Relaxed crystal structures

Ag2HgGeS4 (Pmn21), relaxed in r2SCAN+rVV10:
{"group": "Pmn2_1", "cell": {"a": 7.738, "b": 7.054, "c": 6.662}, "sites": [["Ag", "4b", 0.2583, 0.3282, 0], ["Hg", "2a", 0, 0.8634, 0.981], ["Ge", "2a", 0, 0.1734, 0.4814], ["S", "2a", 0, 0.1855, 0.8152], ["S", "2a", 0, 0.8785, 0.3658], ["S", "4b", 0.2319, 0.3323, 0.3738]]}

Rb2HgGeTe4 (I-42m), relaxed in r2SCAN+rVV10:
{"group": "I-42m", "cell": {"a": 8.731, "c": 7.308}, "sites": [["Rb", "4c", 0, 0.5, 0], ["Hg", "2a", 0, 0, 0], ["Ge", "2b", 0, 0, 0.5], ["Te", "8i", 0.1658, 0.1658, 0.2764]]}

Ag2HgGeS4 (I-42m), relaxed in r2SCAN+rVV10:
{"group": "I-42m", "cell": {"a": 5.596, "c": 11.634}, "sites": [["Ag", "4d", 0, 0.5, 0.25], ["Hg", "2a", 0, 0, 0], ["Ge", "2b", 0, 0, 0.5], ["S", "8i", 0.2237, 0.2237, 0.3832]]}
